Relaxed structures from a DFT study of these cases:
- W(CO)6 adsorbed on a full inhibitor layer of butanethiol (bound by BuSH → C4H9S* + ½ H2; 5.6 per nm²) on bare TiN(100)
- the reaction [C4H9S]* + W(CO)6 → [C4H9S]W(CO)5* + CO at a full inhibitor layer of butanethiol (bound by BuSH → C4H9S* + ½ H2; 5.6 per nm²) on bare TiN(100)
- the reaction W(CO)6 → W(CO)5* + CO* at a full inhibitor layer of butanethiol (bound by BuSH → C4H9S* + ½ H2; 5.6 per nm²) on bare TiN(100)
- W(CO)6 adsorbed on a full inhibitor layer of butanethiol (bound by BuSH → C4H9S* + ½ H2; 5.6 per nm²), less one molecule per cell, on bare TiN(100)
- the reaction W(CO)6 → W(CO)5* + CO* at a full inhibitor layer of butanethiol (bound by BuSH → C4H9S* + ½ H2; 5.6 per nm²), less one molecule per cell, on bare TiN(100)
- the reaction [C4H9S]* + W(CO)6 → [C4H9S]W(CO)5* + CO at a full inhibitor layer of butanethiol (bound by BuSH → C4H9S* + ½ H2; 5.6 per nm²), less one molecule per cell, on bare TiN(100)

They can include metastable forms and reference structures, such as a clean host or a free molecule. Learned potentials proposed many of the starting structures, and made any amorphous part.

A slab (C46H90N80O6S10Ti80W), relaxed in r2SCAN+rVV10 with the first 80 atoms held:
313
Lattice="13.3585 0 0 0 13.3585 0 0 0 32.5" pbc="T T F"
N 0 0 6
N 6.679 0 6
Ti 4.676 0.668 6
Ti 11.355 0.668 6
N 2.672 1.336 6
N 9.351 1.336 6
Ti 0.668 2.004 6
Ti 7.347 2.004 6
N 5.343 2.672 6
N 12.023 2.672 6
Ti 3.34 3.34 6
Ti 10.019 3.34 6
N 1.336 4.008 6
N 8.015 4.008 6
Ti 6.011 4.676 6
Ti 12.691 4.676 6
N 4.008 5.343 6
N 10.687 5.343 6
Ti 2.004 6.011 6
Ti 8.683 6.011 6
N 0 6.679 6
N 6.679 6.679 6
Ti 4.676 7.347 6
Ti 11.355 7.347 6
N 2.672 8.015 6
N 9.351 8.015 6
Ti 0.668 8.683 6
Ti 7.347 8.683 6
N 5.343 9.351 6
N 12.023 9.351 6
Ti 3.34 10.019 6
Ti 10.019 10.019 6
N 1.336 10.687 6
N 8.015 10.687 6
Ti 6.011 11.355 6
Ti 12.691 11.355 6
N 4.008 12.023 6
N 10.687 12.023 6
Ti 2.004 12.691 6
Ti 8.683 12.691 6
Ti 0 0 8.112
Ti 6.679 0 8.112
N 4.676 0.668 8.112
N 11.355 0.668 8.112
Ti 2.672 1.336 8.112
Ti 9.351 1.336 8.112
N 0.668 2.004 8.112
N 7.347 2.004 8.112
Ti 5.343 2.672 8.112
Ti 12.023 2.672 8.112
N 3.34 3.34 8.112
N 10.019 3.34 8.112
Ti 1.336 4.008 8.112
Ti 8.015 4.008 8.112
N 6.011 4.676 8.112
N 12.691 4.676 8.112
Ti 4.008 5.343 8.112
Ti 10.687 5.343 8.112
N 2.004 6.011 8.112
N 8.683 6.011 8.112
Ti 0 6.679 8.112
Ti 6.679 6.679 8.112
N 4.676 7.347 8.112
N 11.355 7.347 8.112
Ti 2.672 8.015 8.112
Ti 9.351 8.015 8.112
N 0.668 8.683 8.112
N 7.347 8.683 8.112
Ti 5.343 9.351 8.112
Ti 12.023 9.351 8.112
N 3.34 10.019 8.112
N 10.019 10.019 8.112
Ti 1.336 10.687 8.112
Ti 8.015 10.687 8.112
N 6.011 11.355 8.112
N 12.691 11.355 8.112
Ti 4.008 12.023 8.112
Ti 10.687 12.023 8.112
N 2.004 12.691 8.112
N 8.683 12.691 8.112
Ti 4.662 0.661 10.235
Ti 11.366 0.673 10.223
Ti 0.655 1.997 10.235
Ti 7.358 2.01 10.222
Ti 3.351 3.345 10.224
Ti 10.006 3.333 10.234
Ti 5.998 4.669 10.235
Ti 12.702 4.681 10.223
Ti 1.991 6.004 10.236
Ti 8.694 6.017 10.222
Ti 11.342 7.34 10.235
Ti 4.686 7.353 10.224
Ti 0.68 8.688 10.224
Ti 7.333 8.677 10.235
Ti 3.326 10.012 10.236
Ti 10.03 10.025 10.223
Ti 12.678 11.348 10.235
Ti 6.022 11.36 10.223
Ti 2.015 12.696 10.224
Ti 8.669 12.684 10.235
N 6.673 0.009 10.266
N 2.665 1.344 10.266
N 9.354 1.326 10.268
N 5.347 2.662 10.268
N 12.017 2.68 10.266
N 1.34 3.998 10.269
N 8.009 4.016 10.265
N 10.691 5.333 10.268
N 4.001 5.352 10.267
N 6.683 6.67 10.269
N 13.353 6.687 10.266
N 2.675 8.005 10.27
N 9.345 8.024 10.266
N 12.027 9.341 10.269
N 5.337 9.359 10.267
N 1.33 10.695 10.266
N 8.018 10.677 10.268
N 4.011 12.013 10.269
N 10.681 12.031 10.266
N 0.004 13.349 10.269
N 4.607 0.636 12.293
N 11.413 0.698 12.258
N 0.6 1.972 12.293
N 7.406 2.034 12.256
N 9.95 3.308 12.291
N 3.398 3.37 12.259
N 5.944 4.644 12.293
N 12.75 4.705 12.258
N 1.937 5.98 12.295
N 8.743 6.042 12.253
N 11.287 7.315 12.292
N 4.734 7.378 12.258
N 0.727 8.713 12.259
N 7.279 8.652 12.293
N 3.272 9.987 12.294
N 10.078 10.049 12.255
N 12.622 11.323 12.291
N 6.069 11.385 12.258
N 2.062 12.721 12.259
N 8.614 12.659 12.291
Ti 6.669 0.024 12.374
Ti 9.364 1.314 12.371
Ti 2.663 1.359 12.376
Ti 5.357 2.65 12.371
Ti 12.014 2.694 12.375
Ti 1.35 3.984 12.372
Ti 8.007 4.03 12.373
Ti 10.701 5.321 12.37
Ti 3.999 5.367 12.378
Ti 6.693 6.657 12.37
Ti 13.35 6.701 12.376
Ti 2.686 7.991 12.373
Ti 9.342 8.039 12.374
Ti 12.037 9.327 12.371
Ti 5.334 9.375 12.377
Ti 1.327 10.709 12.376
Ti 8.029 10.665 12.371
Ti 4.021 12.001 12.373
Ti 10.677 12.046 12.374
Ti 0.014 13.335 12.371
S 10.262 0.084 14.511
S 6.264 1.428 14.511
S 2.258 2.746 14.518
S 11.606 4.082 14.512
S 7.615 5.429 14.504
S 3.605 6.755 14.522
S 12.946 8.083 14.515
S 8.941 9.438 14.51
S 4.928 10.776 14.517
S 0.915 12.095 14.513
H 12.089 11.27 15.131
H 8.071 12.645 15.148
H 4.083 0.629 15.18
H 0.08 1.916 15.151
H 9.418 3.282 15.155
H 5.441 4.624 15.188
H 1.436 5.925 15.185
H 10.763 7.265 15.152
H 6.761 8.627 15.164
H 2.747 9.966 15.171
C 5.043 0.77 15.689
C 1.031 2.065 15.676
C 10.375 3.415 15.673
C 6.405 4.765 15.689
C 2.392 6.079 15.698
C 11.715 7.41 15.674
C 7.716 8.775 15.68
C 3.702 10.113 15.688
C 13.036 11.418 15.662
C 9.025 12.78 15.67
H 1.392 1.079 15.975
H 10.723 2.422 15.966
H 6.764 3.777 15.984
H 2.759 5.095 16.001
H 12.072 6.422 15.974
H 8.075 7.789 15.984
H 4.059 9.127 15.994
H 0.035 10.431 15.964
H 9.373 11.789 15.968
H 5.397 13.14 15.991
H 8.439 1.289 16.549
H 11.116 9.274 16.549
H 7.127 10.647 16.547
H 12.436 13.284 16.534
H 4.469 2.646 16.561
H 0.441 3.933 16.554
H 9.788 5.277 16.563
H 5.829 6.633 16.571
H 1.812 7.953 16.568
H 3.12 11.99 16.553
C 8.864 0.335 16.876
C 4.896 1.693 16.89
C 0.847 2.971 16.883
C 10.219 4.323 16.883
C 6.272 5.685 16.892
C 2.221 6.994 16.902
C 11.544 8.322 16.879
C 7.552 9.695 16.88
C 3.535 11.034 16.888
C 12.846 12.326 16.867
H 9.855 0.556 17.29
H 5.892 1.915 17.291
H 1.827 3.178 17.33
H 11.212 4.547 17.291
H 7.273 5.917 17.274
H 3.206 7.203 17.337
H 12.531 8.547 17.299
H 8.542 9.918 17.296
H 4.523 11.249 17.313
H 0.466 12.537 17.314
H 12.311 2.151 17.488
H 0.334 6.178 17.533
H 9.678 7.484 17.546
H 1.657 10.216 17.543
H 10.956 11.499 17.474
H 3.036 0.874 17.601
H 8.361 3.486 17.572
H 5.687 8.863 17.554
H 7.001 12.861 17.555
H 4.432 4.862 17.651
C 13.291 2.353 17.935
C 11.935 11.707 17.921
C 4.037 1.089 17.995
C 9.358 3.702 17.977
C 5.444 5.076 18.016
C 1.317 6.391 17.971
C 10.668 7.705 17.963
C 6.678 9.083 17.968
C 2.645 10.431 17.968
C 7.994 13.079 17.965
H 0.334 1.379 18.235
H 12.342 10.736 18.22
H 4.459 0.123 18.29
H 9.782 2.733 18.26
H 5.876 4.108 18.294
H 1.725 5.423 18.285
H 11.092 6.739 18.258
H 7.102 8.118 18.264
H 3.057 9.463 18.275
H 8.417 12.112 18.258
H 11.367 0.206 18.898
H 7.43 1.578 18.945
H 12.724 4.212 18.915
H 0.743 8.263 18.913
H 10.088 9.558 18.939
H 6.103 10.94 18.942
H 2.076 12.302 18.921
H 3.472 2.951 18.969
H 8.803 5.554 18.969
H 4.892 6.924 19.018
C 7.859 0.605 19.198
C 3.925 1.988 19.22
C 13.124 3.227 19.169
C 9.232 4.579 19.215
C 5.372 5.969 19.247
C 1.154 7.288 19.19
C 10.522 8.588 19.194
C 6.537 9.97 19.198
C 2.494 11.328 19.19
C 11.766 12.58 19.156
H 4.91 2.192 19.648
H 6.373 6.187 19.629
H 8.834 0.787 19.658
H 0.73 3.385 19.659
H 10.21 4.756 19.671
H 2.116 7.463 19.68
H 11.493 8.776 19.659
H 7.51 10.157 19.66
H 3.462 11.508 19.666
H 12.723 12.736 19.657
H 12.446 2.767 19.893
H 0.483 6.84 19.927
H 9.878 8.12 19.943
H 5.895 9.504 19.949
H 1.834 10.879 19.936
H 11.082 12.122 19.875
H 7.216 0.142 19.95
H 3.315 1.518 19.994
H 8.593 4.113 19.969
H 4.804 5.495 20.048
O 2.55 4.895 21.021
O 1.049 0.585 21.133
C 2.161 4.178 21.821
C 1.183 1.431 21.892
O 11.872 4.005 22.59
C 12.914 3.616 22.85
W 1.439 2.924 23.265
C 3.34 2.238 23.601
O 4.404 1.854 23.767
C 0.696 1.695 24.729
C 1.708 4.405 24.658
O 1.86 5.23 25.433
O 0.278 1.016 25.546

A slab (C46H90N80O6S10Ti80W), relaxed in r2SCAN+rVV10 with the first 80 atoms held:
313
Lattice="13.3585 0 0 0 13.3585 0 0 0 32.5" pbc="T T F"
N 0 0 6
N 6.679 0 6
Ti 4.676 0.668 6
Ti 11.355 0.668 6
N 2.672 1.336 6
N 9.351 1.336 6
Ti 0.668 2.004 6
Ti 7.347 2.004 6
N 5.343 2.672 6
N 12.023 2.672 6
Ti 3.34 3.34 6
Ti 10.019 3.34 6
N 1.336 4.008 6
N 8.015 4.008 6
Ti 6.011 4.676 6
Ti 12.691 4.676 6
N 4.008 5.343 6
N 10.687 5.343 6
Ti 2.004 6.011 6
Ti 8.683 6.011 6
N 0 6.679 6
N 6.679 6.679 6
Ti 4.676 7.347 6
Ti 11.355 7.347 6
N 2.672 8.015 6
N 9.351 8.015 6
Ti 0.668 8.683 6
Ti 7.347 8.683 6
N 5.343 9.351 6
N 12.023 9.351 6
Ti 3.34 10.019 6
Ti 10.019 10.019 6
N 1.336 10.687 6
N 8.015 10.687 6
Ti 6.011 11.355 6
Ti 12.691 11.355 6
N 4.008 12.023 6
N 10.687 12.023 6
Ti 2.004 12.691 6
Ti 8.683 12.691 6
Ti 0 0 8.112
Ti 6.679 0 8.112
N 4.676 0.668 8.112
N 11.355 0.668 8.112
Ti 2.672 1.336 8.112
Ti 9.351 1.336 8.112
N 0.668 2.004 8.112
N 7.347 2.004 8.112
Ti 5.343 2.672 8.112
Ti 12.023 2.672 8.112
N 3.34 3.34 8.112
N 10.019 3.34 8.112
Ti 1.336 4.008 8.112
Ti 8.015 4.008 8.112
N 6.011 4.676 8.112
N 12.691 4.676 8.112
Ti 4.008 5.343 8.112
Ti 10.687 5.343 8.112
N 2.004 6.011 8.112
N 8.683 6.011 8.112
Ti 0 6.679 8.112
Ti 6.679 6.679 8.112
N 4.676 7.347 8.112
N 11.355 7.347 8.112
Ti 2.672 8.015 8.112
Ti 9.351 8.015 8.112
N 0.668 8.683 8.112
N 7.347 8.683 8.112
Ti 5.343 9.351 8.112
Ti 12.023 9.351 8.112
N 3.34 10.019 8.112
N 10.019 10.019 8.112
Ti 1.336 10.687 8.112
Ti 8.015 10.687 8.112
N 6.011 11.355 8.112
N 12.691 11.355 8.112
Ti 4.008 12.023 8.112
Ti 10.687 12.023 8.112
N 2.004 12.691 8.112
N 8.683 12.691 8.112
Ti 4.662 0.661 10.235
Ti 11.366 0.674 10.223
Ti 0.655 1.997 10.235
Ti 7.359 2.01 10.223
Ti 3.351 3.345 10.224
Ti 10.006 3.333 10.235
Ti 5.998 4.669 10.235
Ti 12.702 4.681 10.223
Ti 1.991 6.004 10.235
Ti 8.694 6.017 10.223
Ti 11.341 7.34 10.235
Ti 4.687 7.353 10.224
Ti 0.679 8.688 10.224
Ti 7.334 8.676 10.235
Ti 3.326 10.012 10.235
Ti 10.03 10.024 10.224
Ti 12.677 11.348 10.235
Ti 6.022 11.36 10.224
Ti 2.015 12.696 10.224
Ti 8.67 12.684 10.235
N 6.673 0.008 10.266
N 2.666 1.344 10.266
N 9.355 1.326 10.268
N 5.347 2.662 10.269
N 12.017 2.68 10.266
N 1.34 3.998 10.269
N 8.009 4.016 10.266
N 10.691 5.334 10.269
N 4.001 5.352 10.267
N 6.683 6.67 10.269
N 13.352 6.687 10.266
N 2.675 8.005 10.269
N 9.345 8.023 10.266
N 12.026 9.341 10.269
N 5.337 9.359 10.267
N 1.33 10.695 10.266
N 8.018 10.677 10.269
N 4.011 12.013 10.269
N 10.68 12.031 10.266
N 0.004 13.349 10.268
N 4.608 0.636 12.292
N 11.414 0.698 12.257
N 0.6 1.972 12.292
N 7.407 2.035 12.256
N 9.952 3.308 12.293
N 3.398 3.369 12.26
N 5.944 4.644 12.293
N 12.749 4.705 12.257
N 1.936 5.98 12.293
N 8.742 6.042 12.257
N 11.287 7.315 12.292
N 4.734 7.377 12.259
N 0.726 8.713 12.258
N 7.279 8.652 12.293
N 3.272 9.987 12.292
N 10.077 10.049 12.258
N 12.622 11.323 12.291
N 6.069 11.385 12.26
N 2.062 12.721 12.258
N 8.614 12.659 12.291
Ti 6.671 0.022 12.374
Ti 9.365 1.314 12.37
Ti 2.663 1.359 12.376
Ti 5.357 2.65 12.371
Ti 12.014 2.694 12.375
Ti 1.35 3.984 12.372
Ti 8.007 4.031 12.375
Ti 10.701 5.321 12.371
Ti 3.999 5.367 12.376
Ti 6.693 6.657 12.372
Ti 13.35 6.702 12.375
Ti 2.686 7.992 12.372
Ti 9.342 8.038 12.375
Ti 12.037 9.328 12.371
Ti 5.334 9.374 12.376
Ti 1.327 10.71 12.375
Ti 8.029 10.664 12.372
Ti 4.021 12 12.372
Ti 10.677 12.045 12.374
Ti 0.014 13.336 12.371
S 10.267 0.084 14.51
S 6.271 1.419 14.51
S 2.255 2.747 14.52
S 11.615 4.086 14.515
S 7.608 5.426 14.515
S 3.594 6.76 14.518
S 12.945 8.09 14.515
S 8.937 9.435 14.516
S 4.922 10.77 14.519
S 0.915 12.102 14.513
H 12.088 11.283 15.136
H 4.093 0.606 15.163
H 0.071 1.94 15.173
H 9.437 3.272 15.172
H 5.427 4.619 15.17
H 1.411 5.95 15.168
H 10.764 7.273 15.161
H 6.754 8.629 15.169
H 2.738 9.962 15.165
H 8.077 12.646 15.154
C 5.049 0.75 15.678
C 1.029 2.075 15.687
C 10.394 3.416 15.685
C 6.384 4.761 15.685
C 2.368 6.091 15.685
C 11.719 7.417 15.679
C 7.71 8.774 15.686
C 3.691 10.107 15.685
C 13.037 11.428 15.665
C 9.033 12.781 15.673
H 1.381 1.083 15.979
H 10.752 2.428 15.983
H 6.739 3.772 15.986
H 2.723 5.102 15.982
H 12.077 6.429 15.977
H 8.065 7.786 15.99
H 4.046 9.12 15.991
H 0.034 10.439 15.965
H 9.381 11.79 15.971
H 5.406 13.121 15.979
H 8.457 1.294 16.548
H 4.479 2.627 16.547
H 3.109 11.983 16.55
H 12.447 13.296 16.542
H 0.449 3.939 16.579
H 9.815 5.286 16.564
H 5.811 6.636 16.557
H 1.785 7.96 16.565
H 11.133 9.285 16.556
H 7.131 10.649 16.554
C 8.879 0.339 16.876
C 4.888 1.667 16.879
C 0.875 2.982 16.899
C 10.233 4.329 16.891
C 6.224 5.677 16.888
C 2.205 7.003 16.891
C 11.553 8.329 16.885
C 7.546 9.693 16.887
C 3.523 11.027 16.885
C 12.854 12.335 16.871
H 9.871 0.556 17.288
H 5.876 1.875 17.308
H 1.867 3.2 17.311
H 11.223 4.542 17.312
H 7.213 5.888 17.312
H 3.195 7.219 17.312
H 12.542 8.546 17.307
H 8.535 9.908 17.31
H 4.511 11.242 17.312
H 0.476 12.541 17.317
H 3.001 0.864 17.526
H 4.343 4.871 17.545
H 9.68 7.505 17.547
H 5.668 8.879 17.546
H 1.641 10.218 17.544
H 10.962 11.515 17.481
H 12.368 2.154 17.581
H 8.358 3.511 17.553
H 0.332 6.181 17.555
H 7.011 12.88 17.564
C 11.944 11.716 17.926
C 3.99 1.067 17.954
C 0.005 2.365 17.99
C 9.35 3.717 17.972
C 5.334 5.075 17.969
C 1.324 6.389 17.973
C 10.671 7.716 17.966
C 6.658 9.089 17.969
C 2.632 10.425 17.966
C 8.008 13.091 17.97
H 12.346 10.741 18.218
H 4.392 0.095 18.261
H 0.423 1.395 18.281
H 9.762 2.745 18.264
H 5.74 4.102 18.267
H 1.739 5.418 18.264
H 11.086 6.747 18.261
H 7.069 8.12 18.27
H 3.04 9.454 18.267
H 8.424 12.121 18.263
H 11.39 0.214 18.913
H 7.457 1.595 18.947
H 3.466 2.95 18.912
H 4.791 6.944 18.935
H 10.102 9.572 18.945
H 6.096 10.956 18.937
H 2.077 12.292 18.937
H 12.811 4.224 18.971
H 8.79 5.573 18.957
H 0.769 8.247 18.956
C 7.886 0.621 19.2
C 3.847 1.96 19.177
C 13.235 3.249 19.224
C 9.213 4.597 19.208
C 5.195 5.963 19.198
C 1.189 7.269 19.208
C 10.529 8.599 19.199
C 6.514 9.98 19.197
C 2.495 11.315 19.195
C 11.786 12.585 19.165
H 8.866 0.802 19.65
H 4.81 2.103 19.675
H 0.855 3.426 19.682
H 10.186 4.772 19.674
H 6.167 6.127 19.673
H 2.162 7.441 19.675
H 11.502 8.78 19.666
H 7.484 10.156 19.669
H 3.469 11.486 19.66
H 12.747 12.737 19.658
H 3.155 1.523 19.901
H 4.533 5.514 19.94
H 9.882 8.134 19.947
H 5.858 9.524 19.943
H 1.84 10.859 19.943
H 11.107 12.127 19.888
H 7.249 0.16 19.957
H 12.593 2.786 19.977
H 8.564 4.133 19.954
H 0.537 6.809 19.954
O 0.759 0.651 21.391
O 5.118 12.821 21.351
O 3.857 3.809 22.027
C 4.437 0.023 22.079
C 1.638 0.766 22.113
C 3.636 2.799 22.513
W 3.212 1.001 23.397
C 2.768 12.569 24.285
C 4.79 1.262 24.676
C 1.977 1.955 24.721
O 2.517 11.571 24.781
O 5.67 1.413 25.388
O 1.282 2.487 25.455

A slab (C42H81N80O6S9Ti80W), relaxed in r2SCAN+rVV10 with the first 80 atoms held:
299
Lattice="13.3585 0 0 0 13.3585 0 0 0 32.5" pbc="T T F"
N 0 0 6
N 6.679 0 6
Ti 4.676 0.668 6
Ti 11.355 0.668 6
N 2.672 1.336 6
N 9.351 1.336 6
Ti 0.668 2.004 6
Ti 7.347 2.004 6
N 5.343 2.672 6
N 12.023 2.672 6
Ti 3.34 3.34 6
Ti 10.019 3.34 6
N 1.336 4.008 6
N 8.015 4.008 6
Ti 6.011 4.676 6
Ti 12.691 4.676 6
N 4.008 5.343 6
N 10.687 5.343 6
Ti 2.004 6.011 6
Ti 8.683 6.011 6
N 0 6.679 6
N 6.679 6.679 6
Ti 4.676 7.347 6
Ti 11.355 7.347 6
N 2.672 8.015 6
N 9.351 8.015 6
Ti 0.668 8.683 6
Ti 7.347 8.683 6
N 5.343 9.351 6
N 12.023 9.351 6
Ti 3.34 10.019 6
Ti 10.019 10.019 6
N 1.336 10.687 6
N 8.015 10.687 6
Ti 6.011 11.355 6
Ti 12.691 11.355 6
N 4.008 12.023 6
N 10.687 12.023 6
Ti 2.004 12.691 6
Ti 8.683 12.691 6
Ti 0 0 8.112
Ti 6.679 0 8.112
N 4.676 0.668 8.112
N 11.355 0.668 8.112
Ti 2.672 1.336 8.112
Ti 9.351 1.336 8.112
N 0.668 2.004 8.112
N 7.347 2.004 8.112
Ti 5.343 2.672 8.112
Ti 12.023 2.672 8.112
N 3.34 3.34 8.112
N 10.019 3.34 8.112
Ti 1.336 4.008 8.112
Ti 8.015 4.008 8.112
N 6.011 4.676 8.112
N 12.691 4.676 8.112
Ti 4.008 5.343 8.112
Ti 10.687 5.343 8.112
N 2.004 6.011 8.112
N 8.683 6.011 8.112
Ti 0 6.679 8.112
Ti 6.679 6.679 8.112
N 4.676 7.347 8.112
N 11.355 7.347 8.112
Ti 2.672 8.015 8.112
Ti 9.351 8.015 8.112
N 0.668 8.683 8.112
N 7.347 8.683 8.112
Ti 5.343 9.351 8.112
Ti 12.023 9.351 8.112
N 3.34 10.019 8.112
N 10.019 10.019 8.112
Ti 1.336 10.687 8.112
Ti 8.015 10.687 8.112
N 6.011 11.355 8.112
N 12.691 11.355 8.112
Ti 4.008 12.023 8.112
Ti 10.687 12.023 8.112
N 2.004 12.691 8.112
N 8.683 12.691 8.112
N 0.004 0.001 10.239
Ti 4.661 0.659 10.234
Ti 11.367 0.683 10.225
Ti 0.647 2.013 10.247
Ti 7.36 2.016 10.225
N 1.337 4.004 10.248
Ti 5.995 4.658 10.238
Ti 12.701 4.67 10.241
N 10.686 5.342 10.243
Ti 1.989 6.009 10.226
Ti 8.672 6.021 10.212
Ti 4.688 7.346 10.219
Ti 11.347 7.363 10.219
Ti 0.68 8.683 10.223
Ti 7.333 8.677 10.227
Ti 3.33 10.004 10.228
Ti 10.033 10.031 10.219
Ti 6.025 11.355 10.206
Ti 12.688 11.354 10.243
Ti 1.998 12.68 10.224
Ti 8.68 12.693 10.245
N 6.677 0.01 10.264
N 2.662 1.332 10.267
N 9.357 1.329 10.274
N 5.338 2.659 10.275
N 12.021 2.683 10.278
Ti 3.335 3.332 10.252
Ti 10.026 3.32 10.255
N 8.016 4.014 10.274
N 3.997 5.342 10.274
N 6.676 6.665 10.263
N 13.349 6.682 10.26
N 2.676 8.004 10.264
N 9.344 8.028 10.255
N 5.34 9.355 10.262
N 12.032 9.35 10.271
N 1.331 10.684 10.255
N 8.024 10.679 10.267
N 4.014 12.007 10.254
N 10.688 12.034 10.271
N 7.416 2.031 12.244
Ti 10.683 5.353 12.231
N 4.737 7.374 12.232
N 6.07 11.384 12.211
N 2.047 12.631 12.216
Ti 13.343 0.018 12.33
N 4.616 0.611 12.289
N 11.402 0.699 12.259
N 0.66 2.02 12.324
Ti 1.338 4.011 12.316
N 5.933 4.635 12.281
N 1.939 5.999 12.272
N 8.73 6.049 12.255
N 11.282 7.335 12.26
N 7.281 8.649 12.283
N 0.721 8.703 12.277
N 3.304 9.979 12.304
N 10.084 10.055 12.258
Ti 4.039 11.976 12.335
N 8.605 12.655 12.287
Ti 6.662 0.025 12.364
Ti 2.668 1.333 12.35
Ti 9.375 1.306 12.38
Ti 5.34 2.645 12.39
N 3.352 3.324 12.404
N 10.012 3.349 12.407
Ti 8.009 4.026 12.381
N 12.681 4.706 12.371
Ti 3.994 5.358 12.363
Ti 6.695 6.655 12.372
Ti 13.352 6.691 12.37
Ti 2.689 7.999 12.377
Ti 9.333 8.045 12.366
Ti 12.037 9.315 12.356
Ti 5.343 9.371 12.384
Ti 1.331 10.688 12.36
Ti 8.032 10.667 12.366
N 12.677 11.355 12.364
Ti 10.684 12.039 12.393
Ti 12.027 2.707 12.471
C 1.18 13.311 14.184
O 2.134 0.69 14.419
S 6.28 1.544 14.494
O 1.542 3.962 14.483
S 7.497 5.424 14.509
S 3.654 6.934 14.489
S 12.925 7.872 14.538
S 8.964 9.348 14.504
S 5.164 10.838 14.513
S 10.208 13.355 14.51
H 12.308 11.909 14.769
S 1.278 11.507 14.941
H 5.26 4.662 15.001
H 10.724 6.975 14.968
H 9.602 2.724 15.12
S 11.987 2.73 15.112
H 10.211 4.38 15.221
H 6.76 8.627 15.17
H 12.676 10.261 15.302
H 8.045 12.595 15.333
H 1.529 6.299 15.427
H 4.478 0.271 15.504
C 1.184 3.656 15.55
C 11.655 7.041 15.547
C 12.901 11.317 15.463
C 10.339 3.367 15.614
C 6.182 4.764 15.585
H 3.265 9.843 15.604
H 4.296 2.01 15.747
C 7.74 8.652 15.658
C 9.072 12.601 15.716
C 5.016 1.185 15.762
H 12.005 6.022 15.752
C 2.533 6.44 15.828
H 8.029 7.617 15.842
H 9.388 11.563 15.824
H 6.498 3.76 15.867
C 4.27 10.122 15.92
H 2.894 5.478 16.197
H 4.796 9.197 16.168
H 5.434 6.544 16.531
H 2.034 8.373 16.613
H 11.14 8.838 16.604
C 5.953 5.625 16.818
C 11.425 7.806 16.843
H 7.239 10.428 16.75
C 7.708 9.459 16.948
C 12.58 11.716 16.89
H 3.615 11.935 16.853
H 8.636 0.926 16.986
C 2.496 7.445 16.966
H 11.508 11.512 17.02
H 12.694 12.797 17.018
C 9.18 13.337 17.048
C 1.28 1.14 17.09
C 5.684 1.09 17.128
C 10.129 3.357 17.111
H 8.564 4.807 17.067
C 4.224 11.066 17.113
H 6.266 0.165 17.18
H 10.231 0.23 17.226
H 6.407 1.907 17.23
W 0.328 2.909 17.197
H 7.994 3.156 17.185
H 6.917 5.934 17.231
H 9.39 7.246 17.247
O 1.846 0.159 17.294
H 3.513 7.693 17.283
H 8.737 9.672 17.256
H 5.232 11.44 17.329
H 12.37 7.86 17.393
H 10.299 2.352 17.499
C 8.761 3.846 17.548
H 4.193 4.588 17.532
H 10.875 4 17.572
C 10.364 7.179 17.737
H 13.274 9.882 17.73
H 0.69 6.677 17.751
H 5.979 8.478 17.788
H 1.063 11.201 17.843
C 5.18 4.886 17.905
H 10.57 6.114 17.856
C 0.005 10.953 17.944
H 4.078 2.063 18.139
H 5.701 3.951 18.138
C 1.696 6.873 18.124
C 6.995 8.747 18.093
H 2.68 9.951 18.085
H 7.635 12.22 18.06
H 4.013 0.321 18.236
C 12.914 4.521 18.177
C 8.675 12.517 18.229
C 4.693 1.171 18.278
H 7.503 7.799 18.296
C 3.647 10.381 18.347
H 9.246 11.583 18.279
H 2.116 5.9 18.398
C 12.545 1.878 18.523
C 1.687 3.234 18.573
H 4.283 9.533 18.621
O 12.574 5.262 18.99
H 4.505 6.65 18.977
H 10.14 8.919 19.012
C 8.676 3.985 19.061
C 10.32 7.844 19.105
C 5.028 5.712 19.176
H 1.14 8.705 19.154
H 6.427 10.521 19.212
O 11.958 1.271 19.3
H 2.774 12.104 19.339
O 2.453 3.45 19.413
H 7.681 4.294 19.385
H 9.392 4.729 19.424
C 1.612 7.745 19.367
C 6.949 9.575 19.37
C 12.897 11.247 19.361
H 8.25 0.844 19.518
H 11.832 11.026 19.48
C 5.362 1.225 19.642
H 8.911 3.04 19.557
H 6.007 5.969 19.59
H 11.271 7.713 19.627
C 3.48 11.297 19.55
H 13.044 12.298 19.614
C 8.794 13.257 19.551
H 6.04 2.081 19.718
H 9.53 7.429 19.735
H 7.956 9.809 19.723
H 9.837 0.119 19.783
H 5.951 0.324 19.829
H 2.603 7.948 19.78
H 4.429 11.755 19.84
H 4.467 5.17 19.937
H 1.023 7.248 20.142
H 0.085 10.65 20.095
H 6.43 9.04 20.169
H 4.623 1.314 20.439
H 3.102 10.742 20.412
H 8.383 12.668 20.375
